Relaxed structures from a DFT study of an O vacancy near the interface of amorphous Al2O3 on amorphous InGaZnO4

They can include metastable forms and reference structures, such as a clean host or a free molecule. Learned potentials proposed many of the starting structures, and made any amorphous part.

A reaction's end (Al52Ga20HIn20O157Zn20, charge +1), relaxed in r2SCAN:
270
Lattice="11 0 0 0 11 0 0 0 25.6374" pbc="T T T"
Ga 8.297 3.728 0.338
O 7.596 9.482 0.252
O 0.287 9.922 0.267
In 2.58 3.94 0.514
Zn 6.923 0.247 0.648
Zn 3.568 0.532 0.673
O 5.744 7.172 0.675
In 3.604 7.505 1.048
Ga 5.709 5.287 1.107
O 9.005 5.287 1.125
O 1.412 7.714 1.129
In 9.427 9.079 1.099
O 5.886 3.21 1.206
In 10.975 6.135 1.167
O 3.854 5.382 1.326
O 3.108 2.19 1.639
O 9.059 2.624 1.645
O 3.379 9.788 1.564
Zn 10.96 2.88 1.653
O 0.423 0.967 1.779
Zn 1.506 9.634 1.841
O 0.945 4.435 2.178
O 5.831 0.262 2.318
Ga 5.843 2.074 2.594
O 9.675 7.501 2.563
O 8.858 10.535 2.576
O 6.438 5.505 2.903
Zn 8.515 5.737 2.991
O 4.379 7.682 3.049
Ga 10.43 0.279 3.153
Ga 2.873 1.98 3.427
In 4.371 9.86 3.429
O 0.455 9.688 3.505
Zn 8.857 2.79 3.551
O 1.108 6.67 3.672
O 7.169 2.001 3.893
O 4.624 2.636 3.908
Zn 5.05 4.637 4.031
Ga 1.387 4.829 3.953
Ga 10.801 7.935 3.972
O 2.972 0.308 4.128
Zn 2.94 7.071 4.163
In 6.128 7.287 4.246
In 7.488 10.864 4.243
O 9.375 4.458 4.31
O 1.672 2.96 4.375
O 6.118 9.336 4.417
O 10.127 1.405 4.577
O 3.247 5.14 4.556
Zn 1.676 10.136 5.002
O 7.983 6.832 5.069
O 3.016 8.777 5.068
Ga 5.697 2.299 5.523
Zn 0.058 2.946 5.607
O 6.19 4.104 5.611
O 8.833 10.07 5.684
O 10.749 8.069 5.775
O 0.874 4.868 5.868
O 6.508 0.749 5.98
In 8.313 4.917 6.024
O 5.092 6.718 6.04
In 2.787 3.954 6.332
O 4.074 2.19 6.582
In 9.876 0.51 6.739
Zn 0.352 6.481 6.724
In 8.765 8.182 6.669
O 0.979 10.673 6.745
In 3.889 8.131 6.828
O 9.655 2.649 7.045
Zn 2.609 0.885 7.118
O 1.433 2.512 7.149
Zn 5.656 5.303 7.309
O 9.496 6.198 7.402
O 4.257 10.012 7.524
O 1.911 7.604 7.653
In 6.443 10.72 7.743
O 7.071 8.704 7.844
O 7.419 4.46 7.895
Ga 0.899 9.204 7.906
O 3.986 4.403 8.031
O 8.447 0.39 8.329
Ga 4.371 2.593 8.521
O 10.177 8.856 8.458
O 6.043 1.824 8.612
In 8.036 2.549 8.55
In 0.213 3.045 8.755
O 3.315 1.025 9.048
Zn 8.635 5.494 9.044
O 5.632 6.267 9.069
O 10.939 0.995 9.204
O 1.932 9.684 9.425
Ga 3.895 10.127 9.358
O 9.478 3.805 9.687
Zn 2.182 7.498 9.668
In 6.332 8.145 9.722
O 5.767 10.372 9.843
Zn 1.587 0.528 10.005
O 1.65 3.785 10.033
Ga 9.944 7.889 10.048
Ga 4.558 5.191 10.089
O 4.093 8.364 10.071
O 8.256 7.034 10.208
In 9.386 0.158 10.309
O 4.499 3.32 10.357
O 0.399 6.844 10.354
Zn 6.041 1.275 10.556
O 7.943 1.695 10.616
O 3.051 6.128 10.751
Ga 2.87 2.962 11.229
O 9.675 9.318 11.213
O 2.163 1.326 11.633
In 1.154 5.231 11.585
In 9.168 2.943 11.735
O 5.446 5.859 11.821
Ga 4.28 7.369 11.76
Zn 7.535 6.318 11.989
O 5.823 8.519 12.119
O 10.12 0.919 12.249
H 3.346 9.968 12.188
O 5.237 1.193 12.282
O 0.028 3.505 12.342
O 8.216 4.632 12.462
Zn 5.029 10.315 12.547
O 2.791 4.109 12.644
Ga 0.834 1.274 12.894
Ga 9.795 8.979 13.028
O 8.303 7.794 13.216
Zn 4.428 4.793 13.301
O 3.305 7.585 13.282
O 0.556 8.336 13.327
Ga 2.3 9.24 13.309
O 0.377 5.632 13.521
Ga 6.046 1.981 13.695
O 7.92 2.176 13.741
Ga 6.705 8.47 13.83
O 5.949 3.796 13.937
O 1.446 10.808 13.894
Al 0.011 3.994 14.121
Al 7.764 4.109 14.081
O 6.316 10.244 14.143
O 0.528 2.239 14.42
Al 0.6 7.004 14.516
O 9.504 10.026 14.513
In 9.412 1.13 14.868
O 9.381 3.861 14.934
O 7.427 5.649 15.018
O 3.072 9.279 15.086
O 4.137 5.734 15.173
Al 3.642 7.557 15.215
O 5.706 7.661 15.245
O 5.397 1.492 15.401
O 1.988 6.78 15.521
O 10.201 7.298 15.541
Al 1.898 10.485 15.638
O 3.068 3.393 15.741
Al 5.793 5.775 15.814
Al 6.241 10.972 15.751
O 0.736 4.287 15.86
Al 2.469 5.069 15.96
Al 8.653 6.529 16.005
Al 9.806 9.034 15.983
Al 1.358 2.542 16.081
O 7.896 0.348 16.279
O 2.212 1.039 16.302
O 8.172 8.287 16.315
Al 4.589 2.791 16.389
O 0.409 9.741 16.372
O 10.475 1.938 16.632
Al 9.676 3.59 16.749
O 5.698 4.176 16.737
O 5.525 9.78 16.818
Al 6.512 8.254 16.959
O 8.892 5.215 17.197
O 3.912 7.687 17.236
O 7.995 2.88 17.295
O 6.614 6.426 17.385
Al 7.209 4.429 17.641
O 2.466 5.265 17.745
O 2.701 10.204 17.677
Al 7.893 1.21 17.831
Al 4.15 9.329 17.827
O 4.277 1.987 17.915
O 1.529 2.659 18.036
Al 2.612 1.101 18.143
Al 0.952 9.637 18.087
Al 2.71 6.903 18.308
O 10.302 3.594 18.512
O 1.359 7.99 18.523
O 6.459 0.571 18.637
Al 10.865 1.85 18.645
O 10.188 9.156 18.614
Al 1.163 4.365 18.657
O 6.754 8.538 18.726
O 0.864 0.271 18.826
O 9.298 0.89 18.833
O 0.122 5.803 18.908
Al 9.454 5.109 19.246
Al 7.202 6.832 19.184
Al 10.694 7.497 19.295
O 7.454 4.808 19.352
O 8.941 6.886 19.355
Al 5.1 1.562 19.467
O 4.531 9.374 19.615
Al 9.461 10.357 19.692
Al 6.361 10.006 19.797
O 3.323 0.937 19.877
O 3.446 6.758 19.914
O 1.9 4.281 20.338
O 0.453 1.975 20.445
O 5.934 6.432 20.369
O 5.986 2.842 20.452
O 7.969 10.215 20.525
Al 0.963 0.252 20.727
Al 4.824 7.803 20.729
Al 6.145 4.664 20.813
O 5.545 0.392 20.872
O 2.057 9.801 20.851
Al 3.746 10.521 20.937
O 9.772 4.748 20.963
O 0.111 7.52 21.02
Al 2.955 5.518 21.068
O 10.433 10.427 21.111
Al 1.315 3.04 21.484
O 6.175 8.822 21.458
O 4.378 4.612 21.649
Al 6.594 1.689 21.823
Al 0.058 5.821 21.836
Al 1.66 8.214 21.788
O 3.604 8.249 22.006
Al 7.579 9.636 22.146
O 1.826 6.312 22.165
O 8.267 2.363 22.255
O 7.191 4.883 22.318
Al 8.874 4.218 22.408
O 1.001 0.518 22.541
O 2.705 2.489 22.509
O 0.449 4.006 22.648
O 3.861 10.949 22.759
Al 4.149 3.408 22.935
Al 10.607 10.278 22.891
O 6.972 0.124 23.006
O 9.052 9.099 23
O 5.619 2.44 23.131
O 9.793 5.966 23.113
Al 2.473 0.885 23.318
O 0.766 8.895 23.291
O 5.028 6.445 23.633
Al 4.154 7.917 23.631
Al 6.585 5.769 23.74
Al 5.343 10.833 23.738
Al 9.281 7.489 23.782
Al 8.716 1.742 23.874
O 10.002 0.544 24.206
O 9.321 3.554 24.216
O 7.588 7.175 24.211
Al 0.108 3.942 24.344
O 5.372 9.129 24.264
O 4.069 3.489 24.706
O 2.833 8.06 24.756
O 2.15 0.548 24.977
Al 5.724 2.661 25.03
Al 1.051 8.41 25.022
O 6.701 4.603 25.119
O 5.2 0.825 25.216
O 7.512 1.958 25.183
O 1.016 5.152 25.222
Al 6.574 8.229 25.223
O 10.272 7.678 25.25
O 0.575 2.581 25.368
Al 0.449 0.75 25.53

A reaction's end (Al52Ga20HIn20O157Zn20, charge +1), relaxed in r2SCAN:
270
Lattice="11 0 0 0 11 0 0 0 25.6374" pbc="T T T"
O 7.617 9.478 0.283
O 0.309 9.929 0.294
Ga 8.31 3.744 0.355
In 2.602 3.934 0.515
Zn 6.933 0.252 0.61
Zn 3.606 0.515 0.671
O 5.768 7.169 0.712
Ga 5.727 5.279 1.131
In 3.612 7.491 1.067
O 1.421 7.711 1.135
In 9.451 9.074 1.133
O 5.912 3.211 1.213
O 9.02 5.284 1.193
In 10.985 6.138 1.167
O 3.87 5.375 1.335
O 3.153 2.182 1.639
O 9.079 2.608 1.63
O 3.408 9.77 1.556
Zn 10.976 2.878 1.669
O 0.474 0.976 1.819
Zn 1.542 9.621 1.851
O 0.962 4.438 2.174
O 5.811 0.266 2.252
Ga 5.838 2.06 2.589
O 9.737 7.503 2.616
O 8.94 10.522 2.616
O 6.461 5.466 2.933
Zn 8.581 5.731 3.082
O 4.381 7.687 3.07
Ga 10.507 0.268 3.204
Ga 2.89 1.946 3.418
In 4.47 9.845 3.388
Zn 8.829 2.758 3.52
O 0.541 9.682 3.549
O 1.194 6.681 3.694
O 7.169 1.941 3.889
O 4.637 2.618 3.925
Ga 1.448 4.827 3.921
Ga 10.894 7.934 4.005
O 3.069 0.268 4.114
Zn 5.108 4.617 4.111
In 6.189 7.263 4.2
Zn 3.018 7.062 4.274
O 6.248 9.294 4.292
In 7.574 10.85 4.268
O 1.687 2.926 4.362
O 9.404 4.362 4.368
O 10.111 1.387 4.614
O 3.278 5.099 4.567
Zn 1.841 10.066 5.008
O 8.045 6.743 5.058
O 3.106 8.685 5.278
Ga 5.663 2.212 5.526
Zn 10.953 3.015 5.525
O 6.249 3.981 5.672
O 8.858 10.06 5.747
O 0.867 4.849 5.805
O 10.827 8.056 5.835
O 5.157 6.606 5.93
O 6.427 0.641 5.953
In 8.319 4.81 6.094
In 2.741 3.908 6.297
O 4.011 2.163 6.591
In 8.792 8.127 6.651
O 0.962 10.662 6.662
In 9.878 0.544 6.792
Zn 0.368 6.395 6.764
O 9.513 2.74 7.035
In 3.957 7.845 7.04
Zn 2.451 0.924 7.088
O 1.318 2.535 7.116
Zn 5.65 5.29 7.272
O 9.516 6.109 7.404
O 4.395 9.774 7.571
O 1.867 7.456 7.694
Ga 0.852 9.076 7.666
In 6.464 10.618 7.722
O 7.154 8.63 7.873
O 3.979 4.416 7.991
O 7.3 4.561 8.036
O 8.395 0.423 8.333
O 10.154 8.847 8.387
Ga 4.327 2.529 8.505
O 5.977 1.735 8.633
In 7.91 2.571 8.588
In 0.119 3.066 8.732
O 5.016 6.728 8.86
O 3.241 0.941 8.959
O 10.882 0.986 9.096
Zn 8.695 5.487 9.089
O 1.877 9.628 9.226
Ga 3.861 10.139 9.27
O 9.396 3.765 9.706
Zn 1.935 7.627 9.754
In 6.366 8.131 9.757
O 5.75 10.261 9.833
Zn 1.499 0.423 9.927
Ga 4.241 5.21 9.873
O 1.545 3.83 9.99
Ga 9.864 7.962 9.998
O 4.302 3.292 10.24
O 8.221 7.039 10.175
In 9.348 0.21 10.301
O 0.222 6.833 10.365
Zn 6.003 1.115 10.602
O 7.863 1.693 10.648
O 3.78 8.686 10.624
O 2.86 6.228 10.695
Ga 2.741 2.947 11.176
O 9.658 9.368 11.189
H 3.606 9.309 11.407
O 2.05 1.29 11.536
O 5.196 5.554 11.537
In 1.056 5.258 11.574
In 9.079 2.971 11.764
Ga 4.282 7.146 11.828
O 6.069 7.966 12.002
Zn 7.655 6.492 12.059
O 10.101 0.942 12.218
O 5.149 1.321 12.298
O 10.931 3.571 12.332
O 8.171 4.733 12.448
O 2.685 4.069 12.611
Ga 0.809 1.246 12.898
Zn 4.462 10.633 12.884
Ga 9.87 9.074 13.025
Zn 4.366 4.67 13.228
O 3.378 7.545 13.339
O 8.377 7.939 13.295
O 0.616 8.391 13.311
Ga 2.427 9.313 13.296
O 0.392 5.669 13.542
Ga 6.05 2.059 13.681
O 7.916 2.239 13.694
Ga 6.663 8.524 13.742
O 1.443 10.838 13.925
O 5.946 3.871 13.958
Al 0.009 4.027 14.113
Al 7.766 4.191 14.073
O 6.177 10.27 14.057
O 0.546 2.284 14.386
Al 0.629 7.061 14.509
O 9.55 10.12 14.515
In 9.4 1.205 14.881
O 9.376 3.871 14.919
O 7.456 5.707 15.014
O 3.046 9.269 15.14
O 4.141 5.734 15.19
Al 3.652 7.552 15.226
O 5.727 7.691 15.221
O 5.375 1.523 15.363
O 1.988 6.79 15.545
O 10.219 7.348 15.527
O 3.061 3.409 15.734
Al 1.879 10.492 15.658
Al 6.208 10.988 15.695
Al 5.805 5.793 15.79
O 0.715 4.296 15.881
Al 2.47 5.087 15.97
Al 8.671 6.587 16.013
Al 9.814 9.078 15.956
Al 1.36 2.553 16.073
O 7.854 0.399 16.228
O 2.216 1.051 16.306
O 8.197 8.342 16.339
Al 4.591 2.822 16.387
O 0.402 9.765 16.405
O 10.493 1.964 16.618
Al 9.721 3.637 16.74
O 5.723 4.192 16.728
O 5.526 9.809 16.799
Al 6.52 8.282 16.938
O 8.919 5.25 17.184
O 3.936 7.698 17.247
O 8.025 2.905 17.28
O 6.639 6.452 17.367
Al 7.236 4.454 17.626
O 2.707 10.224 17.701
Al 7.89 1.232 17.807
O 2.476 5.274 17.756
Al 4.159 9.347 17.823
O 4.289 2.009 17.91
O 1.535 2.672 18.04
Al 2.619 1.12 18.146
Al 0.959 9.65 18.114
Al 2.726 6.916 18.311
O 10.313 3.614 18.515
O 1.375 8 18.534
O 6.469 0.592 18.634
Al 10.872 1.869 18.649
Al 1.174 4.378 18.669
O 6.75 8.561 18.714
O 10.214 9.173 18.662
O 0.869 0.291 18.841
O 9.301 0.9 18.805
O 0.136 5.818 18.931
Al 7.212 6.857 19.171
O 7.472 4.826 19.34
Al 9.463 5.129 19.255
Al 10.708 7.514 19.311
O 8.951 6.906 19.359
Al 5.115 1.585 19.465
O 4.539 9.394 19.618
Al 9.472 10.385 19.701
Al 6.369 10.027 19.793
O 3.336 0.965 19.878
O 3.459 6.771 19.92
O 1.916 4.289 20.348
O 5.952 6.45 20.365
O 0.456 1.995 20.453
O 6.008 2.861 20.453
O 7.975 10.231 20.523
Al 0.967 0.272 20.739
Al 4.834 7.819 20.73
Al 6.166 4.684 20.811
O 5.558 0.414 20.87
O 2.066 9.819 20.861
Al 3.755 10.547 20.93
O 9.782 4.766 20.972
O 0.121 7.538 21.038
Al 2.968 5.532 21.073
O 10.43 10.465 21.131
Al 1.327 3.051 21.494
O 6.183 8.837 21.463
O 4.396 4.631 21.653
Al 6.613 1.706 21.825
Al 0.068 5.836 21.844
Al 1.675 8.227 21.8
O 3.615 8.248 22.018
Al 7.594 9.646 22.144
O 1.835 6.318 22.173
O 8.29 2.378 22.27
O 7.208 4.899 22.324
Al 8.893 4.234 22.419
O 2.721 2.504 22.52
O 1.016 0.538 22.552
O 0.45 4.008 22.658
O 3.873 10.955 22.754
Al 4.168 3.425 22.936
Al 10.619 10.295 22.905
O 6.984 0.131 23.003
O 9.062 9.111 23.008
O 5.642 2.466 23.129
O 9.804 5.98 23.124
Al 2.491 0.896 23.326
O 0.779 8.912 23.306
Al 4.168 7.917 23.643
O 5.043 6.446 23.662
Al 5.356 10.826 23.726
Al 6.603 5.775 23.752
Al 9.291 7.503 23.792
Al 8.741 1.756 23.887
O 10.023 0.554 24.226
O 9.338 3.567 24.241
O 7.602 7.182 24.23
O 5.389 9.13 24.279
Al 0.128 3.939 24.356
O 4.091 3.5 24.709
O 2.847 8.058 24.769
O 2.173 0.549 24.986
Al 5.742 2.666 25.025
Al 1.067 8.418 25.034
O 6.728 4.612 25.134
O 5.212 0.833 25.19
O 7.524 1.961 25.182
O 1.031 5.152 25.229
Al 6.587 8.229 25.248
O 10.281 7.687 25.266
O 0.6 2.582 25.388
Al 0.478 0.75 25.552

A reaction's end (Al52Ga20HIn20O157Zn20, charge +1), relaxed in r2SCAN:
270
Lattice="11 0 0 0 11 0 0 0 25.6374" pbc="T T T"
O 7.574 9.487 0.228
O 0.28 9.921 0.245
Ga 8.304 3.751 0.316
In 2.577 3.951 0.507
Zn 6.944 0.257 0.682
Zn 3.552 0.546 0.684
O 5.709 7.192 0.662
In 9.412 9.091 1.05
Ga 5.698 5.305 1.075
O 8.978 5.324 1.1
In 3.583 7.518 1.078
O 1.396 7.724 1.139
O 5.851 3.232 1.177
In 10.956 6.144 1.168
O 3.844 5.388 1.333
O 9.088 2.659 1.614
Zn 10.992 2.897 1.645
O 3.342 9.83 1.62
O 0.416 0.972 1.749
O 3.09 2.2 1.661
Zn 1.465 9.646 1.842
O 0.94 4.473 2.185
O 5.832 0.288 2.365
O 9.641 7.543 2.532
O 8.796 10.6 2.47
Ga 5.793 2.122 2.574
O 6.401 5.557 2.866
Zn 8.456 5.806 2.953
Ga 10.369 0.306 3.088
O 4.306 7.705 3.087
Ga 2.841 2.023 3.455
Zn 8.859 2.877 3.511
O 0.398 9.729 3.5
In 4.269 9.889 3.509
O 1.046 6.708 3.709
O 7.156 2.109 3.829
O 4.595 2.692 3.897
Zn 4.981 4.703 3.96
Ga 1.336 4.869 3.982
Ga 10.731 7.977 3.965
In 7.377 10.924 4.124
O 2.917 0.379 4.237
Zn 2.87 7.113 4.239
O 9.376 4.548 4.264
In 6.046 7.325 4.273
O 1.624 3.01 4.368
O 10.108 1.462 4.498
O 6.025 9.39 4.483
O 3.207 5.19 4.587
O 7.936 6.891 4.998
Zn 1.58 10.167 5.041
O 2.942 8.821 5.112
Ga 5.739 2.441 5.484
O 6.176 4.254 5.528
O 8.754 10.069 5.494
Zn 0.129 2.96 5.663
O 10.651 8.13 5.765
O 6.597 0.908 5.937
O 0.861 4.92 5.925
In 8.295 4.987 5.963
O 5.069 6.82 6.111
In 2.803 4.084 6.42
In 9.784 0.54 6.489
O 4.163 2.375 6.594
In 8.665 8.234 6.578
Zn 0.28 6.551 6.734
O 0.851 10.746 6.757
In 3.879 8.283 6.897
Zn 2.75 0.946 6.996
O 9.737 2.628 7.037
O 1.516 2.541 7.175
O 4.162 10.394 7.24
Zn 5.677 5.377 7.32
O 9.396 6.305 7.397
O 1.744 7.694 7.615
In 6.383 10.809 7.639
O 7.435 4.403 7.787
O 7.041 8.804 7.795
Ga 0.839 9.31 7.946
O 8.444 0.405 8.143
O 4.036 4.519 8.109
In 8.084 2.536 8.524
Ga 4.414 2.663 8.546
O 10.135 9.05 8.635
O 6.077 1.836 8.656
In 0.226 3.049 8.773
Zn 8.518 5.505 9.024
O 4.168 8.321 9.016
O 3.31 1.141 9.059
Ga 3.877 10.239 9.115
O 5.959 6.109 9.231
O 1.987 9.753 9.424
O 10.937 1.115 9.517
Zn 2.274 7.536 9.549
In 6.265 8.14 9.627
O 9.431 3.801 9.66
O 5.666 10.351 9.804
O 1.679 3.889 9.997
In 9.362 10.911 9.991
Zn 1.643 0.561 10.075
Ga 9.991 7.885 10.124
Ga 4.674 5.194 10.158
O 8.316 7.061 10.229
O 4.523 3.342 10.383
O 0.501 6.903 10.358
Zn 6.106 1.209 10.564
O 8.054 1.477 10.587
O 3.254 6.356 10.723
Ga 2.856 3.003 11.192
O 9.763 9.35 11.29
In 1.127 5.281 11.577
O 2.19 1.379 11.698
In 9.194 2.798 11.735
O 5.512 5.729 11.969
Zn 7.597 6.228 11.955
Ga 4.335 7.144 12.046
O 5.672 8.472 12.007
H 3.267 9.83 12.146
O 5.218 1.163 12.251
O 10.974 3.608 12.272
O 8.158 4.497 12.408
O 2.808 4.247 12.526
Zn 4.931 10.298 12.498
O 10.124 1.012 12.743
Ga 0.933 1.274 13.033
O 8.249 7.78 13.15
Ga 9.787 8.96 13.089
O 3.256 7.501 13.421
O 0.554 8.308 13.394
Ga 2.282 9.191 13.372
Zn 4.361 4.675 13.456
O 0.505 5.627 13.588
Ga 5.976 1.949 13.698
O 7.819 2.137 13.75
Ga 6.664 8.429 13.782
O 5.904 3.753 14.03
O 1.498 10.784 13.972
Al 0.062 3.991 14.072
Al 7.761 4.032 14.061
O 6.236 10.187 14.081
O 0.999 2.509 14.339
Al 0.627 6.99 14.604
O 9.468 9.919 14.593
In 9.341 1.048 14.792
O 9.432 3.789 14.847
O 7.455 5.584 15.008
O 3.116 9.253 15.124
O 5.719 7.616 15.221
O 4.135 5.71 15.258
Al 3.651 7.527 15.312
O 5.328 1.427 15.394
O 10.198 7.241 15.583
O 1.985 6.778 15.656
Al 1.953 10.455 15.711
Al 6.197 10.917 15.705
O 3.094 3.419 15.809
Al 5.823 5.706 15.821
O 0.678 4.284 16.035
Al 8.639 6.484 16.034
Al 1.418 2.535 16.082
Al 2.45 5.062 16.056
Al 9.825 8.975 16.065
O 7.844 0.293 16.233
O 2.273 1.026 16.329
O 8.181 8.239 16.349
Al 4.604 2.757 16.414
O 0.454 9.677 16.39
O 10.541 1.877 16.47
Al 9.803 3.567 16.668
O 5.739 4.117 16.762
O 5.527 9.736 16.809
Al 6.521 8.219 16.956
O 8.062 2.803 17.232
O 8.916 5.143 17.179
O 3.943 7.658 17.279
O 6.641 6.397 17.362
Al 7.272 4.321 17.623
O 2.718 10.163 17.686
Al 7.901 1.149 17.784
O 2.51 5.23 17.828
O 4.3 1.956 17.941
Al 4.177 9.304 17.854
O 1.54 2.606 18.06
Al 0.972 9.59 18.106
Al 2.636 1.075 18.162
Al 2.733 6.879 18.349
O 10.311 3.521 18.49
O 6.48 0.532 18.643
Al 1.161 4.321 18.648
O 1.371 7.95 18.562
O 10.184 9.102 18.581
Al 10.886 1.802 18.652
O 6.754 8.5 18.726
O 0.877 0.224 18.835
O 9.325 0.823 18.766
O 0.116 5.753 18.889
Al 9.457 5.048 19.222
Al 7.205 6.783 19.157
O 7.466 4.744 19.33
O 8.942 6.833 19.332
Al 10.691 7.442 19.286
Al 5.122 1.519 19.48
O 4.547 9.344 19.632
Al 9.473 10.312 19.673
Al 6.379 9.97 19.801
O 3.338 0.893 19.893
O 3.462 6.741 19.952
O 1.884 4.257 20.347
O 5.949 6.39 20.355
O 0.45 1.934 20.452
O 5.995 2.804 20.462
O 7.986 10.189 20.524
Al 0.973 0.215 20.729
Al 6.153 4.625 20.797
Al 4.847 7.766 20.752
O 2.061 9.766 20.85
O 5.565 0.354 20.882
O 9.776 4.71 20.949
O 0.107 7.481 21.011
Al 3.756 10.475 20.956
Al 2.955 5.483 21.075
O 10.443 10.386 21.096
Al 1.304 3.012 21.484
O 6.201 8.782 21.464
O 4.382 4.578 21.644
Al 6.601 1.66 21.829
Al 0.061 5.788 21.826
Al 1.662 8.183 21.781
O 3.615 8.257 22.011
Al 7.588 9.62 22.15
O 1.831 6.293 22.168
O 8.268 2.345 22.259
O 7.191 4.861 22.306
Al 8.874 4.199 22.397
O 1.002 0.484 22.542
O 2.697 2.465 22.505
O 0.448 3.991 22.646
O 3.868 10.939 22.768
Al 4.146 3.377 22.928
Al 10.609 10.253 22.883
O 6.983 0.107 23.017
O 9.061 9.085 23.001
O 5.612 2.403 23.136
O 9.787 5.944 23.098
Al 2.473 0.865 23.316
O 0.769 8.869 23.282
O 5.028 6.446 23.609
Al 4.148 7.916 23.639
Al 6.583 5.765 23.714
Al 9.282 7.468 23.77
Al 5.348 10.836 23.753
Al 8.711 1.73 23.879
O 10.003 0.539 24.199
O 9.321 3.546 24.212
O 7.583 7.171 24.2
Al 0.107 3.946 24.34
O 5.362 9.129 24.257
O 4.062 3.483 24.696
O 2.834 8.06 24.774
O 2.152 0.541 24.977
Al 5.718 2.653 25.027
Al 1.048 8.402 25.018
O 6.699 4.612 25.101
O 5.2 0.817 25.243
O 7.507 1.96 25.188
O 1.004 5.16 25.221
O 10.273 7.668 25.235
Al 6.561 8.227 25.206
O 0.593 2.587 25.354
Al 0.446 0.753 25.511
